Relaxed point defects in Ba3Sc4O9 (R-3m)

Each is one defect in a periodic cell, named by the atoms that it adds and removes. Nearby atoms may have rearranged, and its site needn't be the most stable one. Unless it was free, the lattice is the bulk crystal's, which may come from another functional.

One interstitial S atom (Ba12O36SSc16, charge +4), loosely relaxed in r2SCAN:
65
Lattice="-5.789 -3.3423 7.9385 0 6.6846 7.9385 -5.789 3.3423 -7.9385" pbc="T T T"
Sc -5.777 3.348 -4.196
O -4.409 4.133 -2.782
O -5.837 1.736 -2.595
O -7.199 4.119 -2.595
Ba -8.683 1.672 -2.115
Ba -2.897 1.674 -2.125
Ba -5.789 6.683 -2.124
Sc -5.8 3.338 -1.215
Ba -11.534 0.027 0
Ba -5.834 0.025 0.006
O -7.233 2.51 -0.038
O -4.318 2.529 -0.015
O -1.474 2.539 -0.004
Ba -8.685 4.966 0.005
O -5.762 5.026 -0.018
O -4.329 7.483 -0.007
O -2.893 -0.002 0.102
O -7.236 7.528 0.106
Sc -8.686 1.67 1.103
Sc -2.896 1.667 1.173
Sc -5.791 6.685 1.173
S -2.903 4.991 1.897
Ba -5.92 3.268 2.072
O -10.098 0.858 2.514
O -7.275 0.857 2.515
O -8.683 3.301 2.513
O -2.899 3.614 2.589
O -4.102 5.687 2.572
O -4.281 0.994 2.68
O -1.513 0.993 2.678
O -7.069 5.827 2.68
O -5.669 8.216 2.68
Sc -5.808 0.007 3.746
Sc -8.688 4.995 3.745
Sc -8.686 1.67 3.943
Sc -2.895 1.559 4.283
Sc -5.889 6.743 4.284
Sc -2.901 5.013 4.38
O -7.171 0.797 5.163
O -8.69 3.42 5.161
O -5.761 -1.606 5.346
O -4.383 0.77 5.335
O -10.062 5.845 5.346
O -7.315 5.843 5.334
O -2.898 3.361 5.406
O -4.33 5.845 5.401
O -1.463 5.842 5.391
Ba -5.79 3.343 5.817
Sc -5.783 -0.003 6.725
Sc -8.685 5.023 6.723
Sc -2.893 5.014 7.026
Ba -8.685 1.677 7.05
O -4.349 -0.83 7.901
O -5.815 1.685 7.92
O -7.238 4.15 7.919
O -8.685 6.677 7.901
O -4.335 4.184 8.05
Sc -5.786 3.344 9.108
Ba -5.665 -0.071 10.017
Ba -8.684 5.154 10.017
Ba -2.895 5.015 10.183
O -7.495 2.351 10.506
O -4.516 2.482 10.617
O -5.9 4.876 10.618
Sc -5.69 3.401 12.223

One interstitial S atom (Ba12O36SSc16, charge -1, atomic moments summing to 0.8 μB), relaxed in r2SCAN:
65
Lattice="-5.789 -3.3423 7.9385 0 6.6846 7.9385 -5.789 3.3423 -7.9385" pbc="T T T"
Sc -5.753 3.41 -4.237
O -5.803 1.746 -2.672
O -7.171 4.184 -2.69
O -4.413 4.198 -2.64
Ba -8.717 1.73 -2.186
Ba -5.777 6.702 -2.192
Ba -2.901 1.711 -2.128
Sc -5.819 3.376 -1.255
O -8.784 0.088 -0.138
O -7.349 2.641 -0.133
O -5.788 5.072 -0.07
O -2.874 0.027 -0.023
O -4.416 2.502 0.013
O -1.509 2.593 0.033
Sc -8.816 1.794 1.092
Sc -5.807 6.754 1.119
Sc -2.926 1.686 1.219
Ba -5.758 3.559 2.05
S -6.902 0.878 2.273
O -10.07 0.942 2.572
O -1.383 0.99 2.568
O -8.607 3.302 2.582
O -2.968 3.336 2.615
O -7.199 5.939 2.555
O -4.402 5.933 2.561
O -5.787 8.358 2.556
O -4.04 0.692 2.756
Sc -8.687 5.006 3.704
Sc -2.9 5.073 3.734
O -7.76 -0.401 3.848
Sc -5.596 -0.199 3.919
Sc -5.789 6.741 4.076
Sc -8.653 1.614 4.217
Sc -2.876 1.695 4.163
O -8.793 3.462 5.248
O -7.231 5.826 5.246
O -4.268 5.903 5.239
O -2.92 3.437 5.292
O -1.465 5.802 5.29
O -10.034 5.909 5.252
O -4.366 0.84 5.389
O -5.769 -1.631 5.472
O -7.195 1.218 5.659
Ba -5.783 3.375 5.791
Sc -2.881 5.042 6.68
Sc -8.697 5.062 6.65
Sc -5.871 0.124 6.774
Ba -5.763 6.696 7.589
O -10.187 4.22 7.805
Ba -5.811 -3.257 7.858
O -4.431 -0.73 7.937
Ba -8.673 1.73 7.882
Ba -2.931 1.726 7.891
O -4.34 4.239 7.905
O -1.453 4.204 7.867
O -7.22 4.251 7.897
O -5.743 1.745 8.017
Sc -5.761 3.409 9.154
Ba -8.772 4.979 9.933
Ba -2.838 5.052 10.003
Ba -5.824 0.053 10.069
O -4.43 2.391 10.528
O -7.225 2.643 10.544
O -5.408 4.845 10.705
Sc -5.763 3.34 12.109

One interstitial S atom (Ba12O36SSc16, charge +1, atomic moments summing to 0.8 μB), loosely relaxed in r2SCAN:
65
Lattice="-5.789 -3.3423 7.9385 0 6.6846 7.9385 -5.789 3.3423 -7.9385" pbc="T T T"
Sc -6.054 3.168 -3.989
O -4.23 3.77 -2.711
O -5.994 1.629 -2.568
O -7.174 4.191 -2.514
Ba -2.843 1.63 -2.153
Ba -8.69 1.653 -2.152
Ba -5.777 6.64 -2.211
Sc -5.674 3.333 -1.198
O -5.659 5.028 -0.067
O -7.214 7.49 -0.077
O -8.665 0.039 -0.034
O -7.085 2.536 -0.011
O -4.252 2.492 -0.01
O -10.013 2.588 -0.015
Sc -8.43 1.746 1.126
Sc -2.85 1.616 1.211
Sc -5.757 6.695 1.161
Ba -5.675 3.407 2.108
S -10.488 0.913 2.18
O -4.453 1.056 2.608
O -2.735 3.266 2.609
O -4.389 5.795 2.578
O -7.206 5.872 2.552
O -7.431 0.691 2.661
O -8.494 3.214 2.663
O -5.757 8.216 2.692
O -1.799 0.534 2.782
O -10.84 1.786 3.48
Sc -5.787 -0.001 3.722
Sc -8.659 4.98 3.708
Sc -2.878 5.006 3.727
Sc -5.793 6.629 4.131
Sc -2.932 1.637 4.164
Sc -8.633 1.672 4.228
O -7.257 5.687 5.233
O -1.425 5.717 5.225
O -10.047 5.863 5.248
O -5.863 -1.653 5.277
O -4.328 0.66 5.28
O -7.1 0.896 5.315
O -3 3.38 5.283
O -4.237 5.89 5.267
O -8.77 3.331 5.379
Ba -5.786 3.342 5.747
Sc -5.762 -0.004 6.69
Sc -8.674 5.02 6.689
Sc -2.894 4.984 6.661
O -5.766 1.735 7.819
Ba -2.837 1.688 7.832
Ba -5.72 6.683 7.844
O -7.166 -0.887 7.933
Ba -8.658 1.689 7.877
O -10.121 4.228 7.923
O -7.213 4.218 7.891
O -4.333 4.193 7.86
O -2.865 6.655 7.9
Sc -5.754 3.415 9.061
Ba -5.918 0.321 9.94
Ba -2.876 4.919 9.988
Ba -8.638 4.953 10.015
O -4.389 2.493 10.498
O -7.224 2.637 10.493
O -5.674 4.97 10.514
Sc -5.762 3.343 12.009
Ba -5.844 3.259 15.471

One interstitial S atom (Ba12O36SSc16, charge +3, atomic moments summing to 0.8 μB), loosely relaxed in r2SCAN:
65
Lattice="-5.789 -3.3423 7.9385 0 6.6846 7.9385 -5.789 3.3423 -7.9385" pbc="T T T"
Sc -5.782 3.345 -4.148
O -4.367 4.137 -2.673
O -5.817 1.745 -2.556
O -7.161 4.152 -2.555
Ba -8.665 1.682 -2.114
Ba -2.897 1.703 -2.1
Ba -5.763 6.664 -2.101
Sc -5.778 3.348 -1.142
Ba -5.835 -0.01 0.032
O -7.279 2.487 -0.006
O -1.479 2.538 0.002
Ba -8.714 4.978 0.034
O -4.333 7.483 0
O -2.916 -0.015 0.072
O -4.336 2.522 0.073
O -5.755 5.005 0.083
O -7.258 7.501 0.07
Sc -8.787 1.612 1.133
Sc -2.896 1.613 1.192
Sc -5.836 6.712 1.194
S -3.797 4.479 1.694
Ba -6.189 3.114 2.178
O -7.359 0.771 2.544
O -8.786 3.274 2.542
O -10.137 0.851 2.589
O -2.968 3.537 2.595
O -4.234 5.649 2.604
O -4.305 1.032 2.704
O -1.527 0.975 2.704
O -7.075 5.817 2.699
O -5.669 8.214 2.706
Sc -5.788 0.003 3.747
Sc -8.689 5.018 3.747
Sc -8.725 1.652 4.029
Sc -2.641 5.161 4.121
Sc -2.87 1.604 4.291
Sc -5.833 6.739 4.291
O -7.133 0.866 5.189
O -8.669 3.422 5.192
O -5.815 -1.578 5.277
O -2.782 3.445 5.263
O -10.037 5.839 5.279
O -4.178 5.923 5.263
O -4.332 0.776 5.367
O -7.256 5.842 5.369
O -1.375 5.867 5.486
Ba -5.676 3.407 5.783
Sc -5.766 -0.013 6.707
Sc -8.684 5.045 6.707
Sc -2.872 5.024 6.867
Ba -8.44 1.817 7.216
O -4.389 -0.872 7.902
O -5.775 1.691 7.893
O -7.215 4.18 7.894
O -4.338 4.179 7.918
O -8.733 6.665 7.903
Sc -5.79 3.344 9.133
Ba -5.764 0.025 10.016
Ba -8.65 5.022 10.016
Ba -2.935 4.983 10.112
O -4.34 2.57 10.522
O -5.696 4.992 10.523
O -7.142 2.588 10.691
Sc -5.707 3.395 12.106
Ba -5.783 3.346 15.82

One interstitial Cl atom (Ba12ClO36Sc16, charge -1), relaxed in r2SCAN:
65
Lattice="-5.789 -3.3423 7.9385 0 6.6846 7.9385 -5.789 3.3423 -7.9385" pbc="T T T"
Sc -5.732 3.423 -4.255
O -5.829 1.761 -2.705
O -7.091 4.25 -2.746
O -4.36 4.193 -2.608
Ba -8.717 1.756 -2.217
Ba -5.741 6.713 -2.208
Ba -2.914 1.685 -2.125
Sc -5.81 3.396 -1.265
O -8.748 0.125 -0.153
O -7.394 2.732 -0.188
O -5.745 5.098 -0.082
O -2.864 0.017 -0.004
O -4.434 2.499 0.007
O -1.529 2.646 0.005
Sc -8.776 1.821 1.074
Sc -5.778 6.787 1.097
Sc -2.944 1.691 1.216
Cl -6.69 0.903 1.963
Ba -5.71 3.603 2.043
O -1.377 0.955 2.511
O -7.173 5.956 2.535
O -4.364 5.954 2.531
O -5.755 8.378 2.535
O -10.03 0.98 2.569
O -8.411 3.218 2.642
O -2.925 3.342 2.617
O -4.082 0.753 2.791
Sc -8.638 4.985 3.692
Sc -2.874 5.086 3.721
O -7.867 -0.42 3.902
Sc -5.785 -0.165 3.962
Sc -5.771 6.759 4.023
Sc -8.628 1.538 4.198
Sc -2.878 1.696 4.173
O -7.198 5.802 5.201
O -9.987 5.92 5.204
O -4.24 5.922 5.202
O -8.781 3.437 5.287
O -2.931 3.447 5.297
O -1.435 5.792 5.279
O -4.274 0.793 5.443
O -6.957 1.233 5.434
O -5.757 -1.627 5.47
Ba -5.743 3.41 5.772
Sc -8.684 5.079 6.635
Sc -2.839 5.045 6.676
Sc -5.82 0.135 6.778
Ba -5.713 6.661 7.418
Ba -8.657 1.76 7.824
O -10.176 4.272 7.792
Ba -5.803 -3.238 7.897
Ba -2.915 1.764 7.875
O -1.44 4.213 7.863
O -7.196 4.271 7.873
O -4.324 4.26 7.901
O -4.437 -0.719 7.994
O -5.772 1.765 7.985
Sc -5.75 3.423 9.139
Ba -8.701 5.015 9.935
Ba -2.874 5.08 10.018
Ba -5.866 0.067 10.061
O -4.377 2.38 10.48
O -7.187 2.623 10.533
O -5.49 4.87 10.697
Sc -5.748 3.353 12.101

One interstitial Cl atom (Ba12ClO36Sc16, charge +1, atomic moments summing to 1.7 μB), relaxed in r2SCAN:
65
Lattice="-5.789 -3.3423 7.9385 0 6.6846 7.9385 -5.789 3.3423 -7.9385" pbc="T T T"
Sc -5.779 3.416 -4.223
O -5.724 1.806 -2.699
O -4.364 4.235 -2.666
O -7.175 4.161 -2.594
Ba -8.639 1.704 -2.169
Ba -2.905 1.724 -2.184
Ba -5.753 6.701 -2.155
Sc -5.748 3.354 -1.234
O -8.684 0.039 -0.071
O -4.334 2.375 -0.07
O -7.234 2.519 -0.067
Ba -8.667 5.019 0.026
O -5.673 5.036 -0.016
O -7.199 7.461 -0.048
Sc -2.822 1.533 1.06
Sc -8.689 1.673 1.142
Sc -5.72 6.734 1.197
Ba -5.981 3.413 2.041
Cl -2.992 3.661 2.253
O -7.284 0.874 2.545
O -5.954 8.42 2.546
O -4.086 0.625 2.601
O -10.054 0.879 2.581
O -8.707 3.326 2.56
O -7.126 5.851 2.599
O -1.426 1.169 2.676
O -4.305 6.231 2.757
Sc -5.812 0.052 3.717
Sc -8.663 5.042 3.746
O -4.923 2.026 3.909
Sc -2.842 5.378 3.951
Sc -8.656 1.696 4.087
Sc -2.804 1.72 4.22
Sc -5.785 6.776 4.157
O -2.641 3.56 5.122
O -5.65 -1.511 5.225
O -7.203 0.777 5.28
O -8.613 3.426 5.25
O -10.093 5.814 5.283
O -7.295 5.912 5.282
O -4.317 5.871 5.41
O -1.491 6.072 5.399
O -4.193 0.833 5.508
Ba -5.789 3.465 5.81
Sc -5.805 0.008 6.72
Sc -8.671 5.067 6.681
Sc -2.853 4.979 6.751
Ba -8.656 1.777 7.579
Ba -11.535 6.673 7.843
O -7.2 -0.933 7.85
O -4.327 -0.8 7.892
O -5.856 1.676 7.937
O -4.293 4.114 7.903
O -10.102 4.216 7.898
O -7.233 4.219 7.913
Ba -5.777 6.686 7.905
O -2.837 6.579 7.974
Sc -5.798 3.364 9.133
Ba -5.681 0.046 10.018
Ba -8.64 5.081 10.002
Ba -2.872 4.905 10.056
O -4.332 2.592 10.53
O -5.775 5.029 10.477
O -7.115 2.663 10.665
Sc -5.735 3.434 12.086

One interstitial Cl atom (Ba12ClO36Sc16, atomic moments summing to 0.9 μB), relaxed in r2SCAN:
65
Lattice="-5.789 -3.3423 7.9385 0 6.6846 7.9385 -5.789 3.3423 -7.9385" pbc="T T T"
Sc -5.741 3.424 -4.243
O -5.803 1.759 -2.69
O -7.121 4.22 -2.732
O -4.399 4.233 -2.626
Ba -8.681 1.74 -2.212
Ba -5.747 6.729 -2.185
Ba -2.954 1.65 -2.108
Sc -5.809 3.401 -1.256
O -7.388 2.731 -0.172
O -8.741 0.123 -0.134
O -5.749 5.104 -0.074
O -2.873 0.012 -0.011
O -4.422 2.503 0.007
O -1.529 2.612 -0.026
Sc -8.769 1.825 1.064
Sc -5.772 6.794 1.114
Sc -2.934 1.684 1.212
Cl -6.692 0.923 2
Ba -5.715 3.619 2.042
O -1.357 0.987 2.518
O -7.173 5.962 2.544
O -4.354 5.971 2.538
O -5.753 8.382 2.548
O -9.999 0.953 2.575
O -8.467 3.24 2.641
O -2.939 3.341 2.605
O -4.043 0.71 2.781
Sc -8.646 5.013 3.694
Sc -2.876 5.082 3.721
Sc -5.63 -0.152 3.92
O -7.804 -0.305 4.005
Sc -5.773 6.756 4.038
Sc -8.717 1.655 4.172
Sc -2.857 1.703 4.165
O -7.209 5.813 5.215
O -10.002 5.887 5.203
O -4.262 5.887 5.214
O -7.021 1.109 5.32
O -8.744 3.432 5.303
O -2.91 3.442 5.29
O -1.452 5.82 5.273
O -5.704 -1.627 5.435
O -4.307 0.815 5.411
Ba -5.756 3.385 5.767
Sc -2.844 5.035 6.672
Sc -8.678 5.082 6.652
Sc -5.813 0.069 6.772
Ba -5.718 6.648 7.45
O -10.139 4.275 7.844
Ba -5.801 -3.256 7.901
Ba -8.675 1.751 7.875
O -5.834 1.756 7.914
Ba -2.911 1.765 7.859
O -4.33 4.232 7.878
O -1.425 4.224 7.86
O -7.204 4.286 7.896
O -4.436 -0.718 7.988
Sc -5.76 3.408 9.121
Ba -5.872 0.078 10.049
Ba -8.69 5.048 9.974
Ba -2.868 5.049 9.998
O -4.381 2.398 10.462
O -7.192 2.616 10.522
O -5.523 4.878 10.666
Sc -5.749 3.352 12.091

One interstitial Zn atom (Ba12O36Sc16Zn, charge +2), relaxed in r2SCAN:
65
Lattice="-5.789 -3.3423 7.9385 0 6.6846 7.9385 -5.789 3.3423 -7.9385" pbc="T T T"
Sc -5.858 3.383 -4.146
O -5.908 1.727 -2.623
O -4.396 4.073 -2.587
O -7.213 4.196 -2.529
Ba -8.696 1.681 -2.098
Ba -2.893 1.713 -2.115
Ba -5.804 6.665 -2.146
Sc -5.781 3.345 -1.166
O -8.75 0.031 0.002
O -2.963 0.033 -0.035
O -10.057 2.621 0.019
O -4.305 2.606 0.021
O -5.854 5.057 0.008
O -1.425 2.49 0.071
O -7.027 2.261 0.253
Sc -5.805 6.827 1.146
Sc -2.943 1.698 1.212
Sc -8.828 1.675 1.267
Zn -6.167 1.238 1.616
Ba -5.663 3.826 2.225
O -4.578 1.005 2.569
O -7.226 6.033 2.586
O -4.367 5.987 2.573
O -5.728 8.395 2.599
O -1.7 0.776 2.72
O -10.253 1.104 2.686
O -8.406 3.255 2.673
O -2.891 3.313 2.662
O -7.509 0.577 2.773
Sc -8.667 5.021 3.739
Sc -2.866 5.067 3.758
Sc -5.839 -0.117 3.946
Sc -5.796 6.769 4.064
Sc -8.74 1.69 4.234
Sc -2.913 1.691 4.238
O -7.204 5.717 5.233
O -4.26 5.897 5.229
O -4.384 0.688 5.266
O -8.83 3.403 5.329
O -2.971 3.395 5.342
O -1.444 5.741 5.279
O -9.992 5.949 5.261
O -5.894 -1.648 5.395
O -7.186 0.86 5.385
Ba -5.807 3.243 5.781
Sc -8.72 5.036 6.694
Sc -2.868 5.015 6.693
Sc -5.806 0.008 6.808
Ba -5.737 6.438 7.324
Ba -5.831 -3.313 7.879
Ba -8.681 1.715 7.896
O -5.817 1.694 7.933
O -10.154 4.213 7.871
O -7.226 4.209 7.889
O -4.338 4.167 7.899
O -1.446 4.262 7.912
Ba -2.909 1.74 7.99
Sc -5.788 3.37 9.135
Ba -8.686 4.967 10.01
Ba -2.947 5.051 10.033
Ba -5.876 0.074 10.097
O -4.417 2.417 10.517
O -7.215 2.606 10.538
O -5.671 4.932 10.64
Sc -5.769 3.327 12.093

One interstitial Zn atom (Ba12O36Sc16Zn), loosely relaxed in r2SCAN:
65
Lattice="-5.789 -3.3423 7.9385 0 6.6846 7.9385 -5.789 3.3423 -7.9385" pbc="T T T"
Sc -5.883 3.283 -4.202
O -5.902 1.664 -2.635
O -4.531 4.046 -2.637
O -7.285 4.093 -2.632
Ba -2.898 1.619 -2.166
Ba -5.835 6.694 -2.161
Ba -8.708 1.654 -2.142
Sc -5.869 3.289 -1.233
O -4.275 2.464 -0.153
O -5.776 5.076 -0.145
Ba -5.791 0.033 0.063
O -7.229 2.507 0.085
Ba -8.65 4.989 0.072
Sc -8.75 1.631 1.165
Sc -2.831 1.617 1.163
Sc -5.796 6.751 1.165
Ba -5.12 3.707 1.868
O -4.32 0.909 2.545
O -7.172 5.846 2.547
O -7.456 0.729 2.614
O -10.187 0.811 2.613
O -1.556 0.808 2.616
O -8.893 3.227 2.595
O -2.699 3.315 2.636
O -4.271 6.013 2.633
O -5.843 8.27 2.613
Zn -7.044 2.665 3.258
Sc -5.808 0.065 3.738
Sc -8.644 4.978 3.743
Sc -2.798 5.065 3.801
Sc -8.927 1.518 4.242
Sc -2.928 1.675 4.156
Sc -5.8 6.646 4.157
O -5.763 -1.602 5.27
O -4.451 0.832 5.263
O -8.879 3.296 5.346
O -2.893 3.406 5.306
O -7.292 5.749 5.266
O -10.054 5.839 5.272
O -4.277 5.82 5.307
O -1.456 5.833 5.321
O -7.364 0.69 5.355
Ba -5.696 3.387 5.848
Sc -5.799 -0.003 6.686
Sc -8.688 4.999 6.686
Sc -2.894 5.006 6.735
Ba -8.585 1.722 7.7
O -7.198 -0.881 7.915
O -4.346 -0.85 7.874
O -5.791 1.664 7.933
O -10.147 4.225 7.914
O -7.243 4.169 7.928
O -1.439 4.196 7.92
O -8.691 6.681 7.88
O -2.863 6.672 7.92
O -4.3 4.202 7.987
Sc -5.77 3.354 9.147
Ba -5.804 0.01 10.017
Ba -8.682 4.989 10.021
Ba -2.902 5.003 10.058
O -4.333 2.556 10.535
O -5.751 5.009 10.528
O -7.123 2.578 10.594
Sc -5.747 3.367 12.08
Ba -5.783 3.339 15.79

One interstitial Zn atom (Ba33O99Sc44Zn, charge +1, atomic moments summing to 0.7 μB), relaxed in r2SCAN:
177
Lattice="-8.6835 -8.3557 7.9385 -11.578 3.3423 -7.9385 2.8945 -15.0403 0" pbc="T T T"
Ba -8.684 -11.696 -7.918
O -10.117 -4.185 -7.907
Sc -8.644 -5.031 -6.741
Sc -11.571 0.004 -6.703
Ba -8.71 -8.361 -5.831
Ba -11.549 -3.353 -5.808
Ba -8.676 1.691 -5.804
O -8.56 -13.412 -5.285
O -10.214 -10.909 -5.3
O -7.227 -10.702 -5.273
O -11.484 -8.411 -5.299
O -13.083 -5.892 -5.279
O -10.074 -5.778 -5.293
O -8.558 -3.427 -5.303
O -10.223 -0.908 -5.303
O -13.022 -0.702 -5.301
O -7.232 -0.746 -5.316
O -5.683 -8.364 -5.092
O -7.287 -5.924 -5.109
Sc -8.676 -11.685 -4.158
Sc -11.56 -6.692 -4.155
Sc -14.452 -1.661 -4.18
Sc -8.676 -1.678 -4.179
Sc -11.572 -10.021 -3.753
Sc -5.792 0.002 -3.755
Sc -5.787 -10.036 -3.7
Sc -5.791 -6.689 -3.69
Sc -14.467 -5.014 -3.721
Sc -8.695 -5.016 -3.721
Sc -11.566 0.002 -3.75
O -14.603 -13.28 -2.758
O -12.897 -15.811 -2.741
O -10.112 -15.997 -2.624
O -8.781 -13.315 -2.603
O -2.97 -13.317 -2.609
O -13.026 -10.961 -2.633
O -7.244 -10.972 -2.598
O -10.041 -10.817 -2.61
O -4.261 -10.835 -2.599
O -11.645 -8.3 -2.614
O -15.938 -5.917 -2.577
O -10.149 -5.937 -2.608
O -12.945 -5.817 -2.597
O -14.566 -3.287 -2.606
O -8.788 -3.284 -2.632
O -7.239 -0.942 -2.633
O -10.029 -0.771 -2.627
O -4.255 -0.798 -2.629
O -5.857 -8.331 -2.428
O -4.334 -5.936 -2.437
O -7.187 -5.825 -2.439
Ba -5.79 -13.366 -2.087
Ba -11.515 -13.326 -2.126
Ba -8.697 -8.362 -2.052
Ba -14.474 -8.329 -2.097
Ba -17.366 -3.416 -2.089
Ba -11.576 -3.353 -2.098
Ba -5.786 -3.339 -2.116
Ba -2.885 -8.369 -2.05
Sc -11.553 -16.722 -1.215
Sc -14.48 -11.655 -1.234
Sc -8.681 -11.697 -1.186
Sc -2.9 -11.7 -1.192
Sc -17.371 -6.682 -1.177
Sc -11.581 -6.684 -1.191
Sc -8.695 -1.664 -1.221
Sc -2.883 -1.668 -1.212
Sc -5.788 -6.707 -0.971
Ba -14.48 -15.027 -0.855
O -15.921 -17.544 -0.014
O -13.03 -17.534 -0.007
O -10.133 -17.547 0.007
O -7.243 -17.541 0.004
O -17.358 -15.038 -0.027
O -11.576 -15.034 -0.027
Ba -8.688 -15.039 0.007
O -5.795 -15.04 0.008
Ba -2.899 -15.035 -0.012
O -0.003 -15.038 0.005
O -15.925 -12.529 -0.042
O -13.036 -12.538 -0.031
O -10.153 -12.538 0.031
O -7.25 -12.538 0.026
O -4.346 -12.534 0.025
O -1.446 -12.53 0.011
O 1.441 -12.528 0.007
Ba -17.368 -10.018 0.017
O -14.473 -10.016 -0.006
Ba -11.587 -10.025 0.017
O -8.691 -10.032 0.03
O -2.891 -10.028 0.031
Ba 0.003 -10.031 0.022
O -18.809 -7.518 0.027
O -15.92 -7.508 0.019
O -13.024 -7.518 0.019
O -10.129 -7.523 0.025
O -1.439 -7.526 0.028
Ba -14.473 -5.009 0.024
O -11.581 -5.013 0.019
Ba -8.688 -5.014 0.038
Ba -2.888 -5.01 0.049
O 0.002 -5.014 0.023
O -7.239 -2.506 -0.041
O -4.341 -2.51 -0.038
O -1.442 -2.499 0.019
Ba -5.79 -10.04 0.083
O -7.235 -7.535 0.133
O -4.335 -7.523 0.134
O -17.373 -4.993 0.057
O -5.796 -5.015 0.071
Sc -8.681 -18.383 1.224
Sc -14.475 -18.335 1.222
Sc -11.621 -13.385 1.201
Sc -5.798 -13.374 1.232
Sc -0.008 -13.373 1.223
Sc -14.477 -8.344 1.226
Sc -5.792 -3.314 1.151
Sc -8.707 -8.373 1.27
Sc -2.866 -8.367 1.274
Zn -14.462 -15.042 1.809
Ba -11.554 -16.724 2.111
Ba -5.797 -16.707 2.102
Ba -0.001 -16.706 2.104
Ba -14.473 -11.67 2.09
Ba -8.712 -11.716 2.135
Ba -2.892 -11.701 2.128
Ba -11.589 -6.683 2.128
Ba -5.79 -6.676 2.226
O -7.329 -19.247 2.629
O -10.129 -19.124 2.637
O -8.625 -16.761 2.641
O -2.807 -16.747 2.551
O -4.453 -14.258 2.632
O -7.253 -14.101 2.648
O -1.441 -14.096 2.625
O -11.55 -11.776 2.635
O -13.123 -9.236 2.63
O -10.144 -9.112 2.65
O -14.409 -6.729 2.641
O -4.42 -4.211 2.569
O -7.246 -4.063 2.568
O -13.118 -19.212 2.658
O -10.265 -14.257 2.652
O -5.708 -11.753 2.651
O -7.339 -9.256 2.682
O -4.318 -9.113 2.684
O -8.62 -6.749 2.662
O -2.784 -6.742 2.662
O -13.066 -14.109 2.838
Sc -2.904 -15.023 3.739
Sc -5.804 -20.055 3.757
Sc -11.584 -20.044 3.781
Sc -8.7 -15.038 3.777
Sc -11.596 -10.038 3.77
Sc -5.794 -10.035 3.801
Sc -2.896 -18.375 3.982
Sc -8.694 -18.38 4.186
Sc -11.573 -13.367 4.223
Sc -5.797 -13.355 4.19
Sc -8.695 -8.364 4.214
O -4.352 -19.368 5.192
O -10.153 -19.298 5.324
O -7.155 -19.175 5.311
O -8.755 -16.654 5.331
O -7.242 -14.297 5.336
O -10.04 -14.166 5.334
O -4.244 -14.116 5.304
O -11.644 -11.644 5.318
O -5.877 -11.63 5.336
O -10.139 -9.297 5.327
O -8.793 -6.639 5.333
O -7.154 -9.132 5.361
Ba -8.7 -21.727 5.835
Ba -5.864 -16.673 5.809
Ba -8.68 -11.695 5.855
Sc -5.816 -20.075 6.721
Sc -8.688 -15.034 6.752
